Relaxed point defects in Rh7Ir3 (C2/m)

Each is one defect in a periodic cell, named by the atoms that it adds and removes. Nearby atoms may have rearranged, and its site needn't be the most stable one. Unless it was free, the lattice is the bulk crystal's, which may come from another functional.

Pb in place of one Rh atom (Ir18PbRh41), relaxed in r2SCAN:
60
Lattice="5.8214 -5.7164 5.2889 11.6429 0 10.5779 -2.1025 0 10.5778" pbc="T T T"
Pb 0 0 0
Ir -0.537 0 2.73
Rh 2.109 0 3.171
Ir 3.157 -1.901 4.758
Rh 5.821 -1.9 5.289
Rh -1.051 0 5.289
Ir 1.605 0 5.817
Rh 4.226 0 6.348
Rh 4.197 -3.768 6.37
Rh 6.893 -3.77 6.906
Rh 6.867 0 6.872
Rh 2.641 -1.889 7.414
Ir 5.289 -1.899 7.934
Rh 7.932 -1.895 8.468
Rh 1.054 0 8.461
Rh 3.723 -3.802 8.997
Rh 3.721 0 9.002
Rh 6.362 -3.803 9.526
Rh 6.329 0 9.519
Ir 8.978 -3.816 10.047
Ir 2.113 -1.912 10.046
Ir 8.899 0 10.024
Rh 11.643 -3.817 10.578
Rh 4.77 -1.909 10.578
Ir 7.428 -1.912 11.11
Ir 0.642 0 11.132
Rh 3.178 -3.803 11.63
Rh 3.211 0 11.637
Rh 10.018 -1.948 11.659
Rh 5.817 -3.802 12.158
Rh 12.714 -1.946 12.195
Rh 5.82 0 12.154
Rh 8.462 -3.827 12.703
Rh 1.608 -1.895 12.688
Rh 8.486 0 12.695
Ir 11.11 -3.818 13.223
Ir 4.251 -1.899 13.222
Rh 6.899 -1.889 13.742
Rh 13.753 -3.822 13.757
Rh 2.647 -3.77 14.25
Rh 9.545 -1.914 14.286
Rh 2.674 0 14.284
Rh 5.344 -3.768 14.786
Rh 12.184 -1.914 14.815
Rh 5.314 0 14.808
Ir 7.934 -3.804 15.335
Ir 7.935 0 15.339
Rh 10.592 -3.807 15.867
Ir 13.249 -3.804 16.399
Ir 6.383 -1.901 16.398
Rh 8.999 -1.914 16.919
Rh 11.639 -1.914 17.447
Rh 7.43 -3.822 17.976
Rh 7.432 0 17.985
Ir 10.077 0 18.426
Ir 10.073 -3.818 18.511
Rh 12.721 -3.827 19.031
Rh 8.469 -1.946 19.539
Rh 11.165 -1.948 20.075
Ir 12.205 -3.816 21.687

Pb in place of one Ir atom (Ir17PbRh42), relaxed in r2SCAN:
60
Lattice="5.8214 -5.7164 5.2889 11.6429 0 10.5779 -2.1025 0 10.5778" pbc="T T T"
Pb -0.526 0 2.644
Rh 2.188 0 3.186
Ir 3.16 -1.899 4.749
Rh -1.063 0 5.36
Ir 1.602 0 5.809
Rh 4.212 -3.758 6.313
Rh 4.231 0 6.341
Rh 6.907 -3.754 6.846
Rh 6.868 0 6.871
Rh 2.652 -1.895 7.404
Ir 5.296 -1.901 7.933
Ir -1.577 0 7.933
Rh 7.94 -1.895 8.462
Rh 1.054 0 8.455
Rh 3.684 -3.754 9.021
Rh 3.723 0 8.995
Rh 6.361 0 9.526
Rh 6.38 -3.758 9.554
Ir 8.981 -3.817 10.038
Ir 2.099 -1.888 10.053
Ir 8.989 0 10.057
Rh 4.765 -1.895 10.585
Ir 7.432 -1.899 11.118
Ir 0.557 0 11.11
Rh 3.18 -3.805 11.636
Rh 10.033 -1.958 11.602
Rh 3.182 0 11.643
Rh 12.729 -1.962 12.135
Rh 5.817 -3.804 12.162
Rh 5.798 0 12.162
Rh 8.473 -3.822 12.693
Rh 1.608 -1.91 12.694
Rh 8.404 0 12.681
Ir 11.117 -3.816 13.222
Ir 4.245 -1.911 13.222
Rh 13.762 -3.822 13.751
Rh 6.881 -1.91 13.751
Rh 2.672 -3.804 14.282
Rh 9.506 -1.962 14.31
Rh 2.691 0 14.283
Rh 5.309 -3.805 14.809
Rh 12.201 -1.958 14.843
Rh 5.308 0 14.802
Ir 7.92 -3.829 15.342
Ir 7.932 0 15.335
Rh 10.587 -3.821 15.874
Rh 3.724 -1.895 15.86
Ir 13.253 -3.817 16.407
Ir 6.39 -1.888 16.391
Rh 9.001 -1.911 16.925
Rh 11.639 -1.912 17.451
Rh 7.429 -3.807 17.982
Rh 7.435 0 17.989
Ir 10.066 -3.805 18.511
Rh 12.703 -3.807 19.04
Rh 8.493 -1.912 19.571
Rh 11.131 -1.911 20.098
Rh 9.545 -3.821 21.149
Rh 9.553 0 21.085
Ir 12.212 -3.829 21.68
